Relaxed crystal structures

AgCd2GaS4 (Cm), relaxed in HSE06:
{"group": "Cm", "cell": {"a": 14.795, "b": 4.004, "c": 7.158, "beta": 116.42}, "sites": [["Ag", "2a", 0, 0, 0], ["Cd", "2a", 0.2375, 0, 0.9018], ["Cd", "2a", 0.7537, 0, 0.4377], ["Ga", "2a", 0.4962, 0, 0.4697], ["S", "2a", 0.0422, 0, 0.6788], ["S", "2a", 0.321, 0, 0.3108], ["S", "2a", 0.5636, 0, 0.2449], ["S", "2a", 0.8092, 0, 0.8172]]}

CuCd2GaS4 (Cm), relaxed in r2SCAN:
{"group": "Cm", "cell": {"a": 14.742, "b": 3.895, "c": 7.197, "beta": 118.84}, "sites": [["Cu", "2a", 0, 0, 0], ["Cd", "2a", 0.2492, 0, 0.8185], ["Cd", "2a", 0.7645, 0, 0.3624], ["Ga", "2a", 0.5069, 0, 0.4014], ["S", "2a", 0.0521, 0, 0.6146], ["S", "2a", 0.328, 0, 0.2269], ["S", "2a", 0.567, 0, 0.1633], ["S", "2a", 0.8335, 0, 0.751]]}

AgCd2AlS4 (Cm), relaxed in HSE06:
{"group": "Cm", "cell": {"a": 14.734, "b": 3.982, "c": 7.145, "beta": 116.17}, "sites": [["Ag", "2a", 0, 0, 0], ["Cd", "2a", 0.2367, 0, 0.9022], ["Cd", "2a", 0.7527, 0, 0.436], ["Al", "2a", 0.4957, 0, 0.4707], ["S", "2a", 0.0408, 0, 0.6732], ["S", "2a", 0.3225, 0, 0.311], ["S", "2a", 0.5628, 0, 0.2475], ["S", "2a", 0.8089, 0, 0.8159]]}
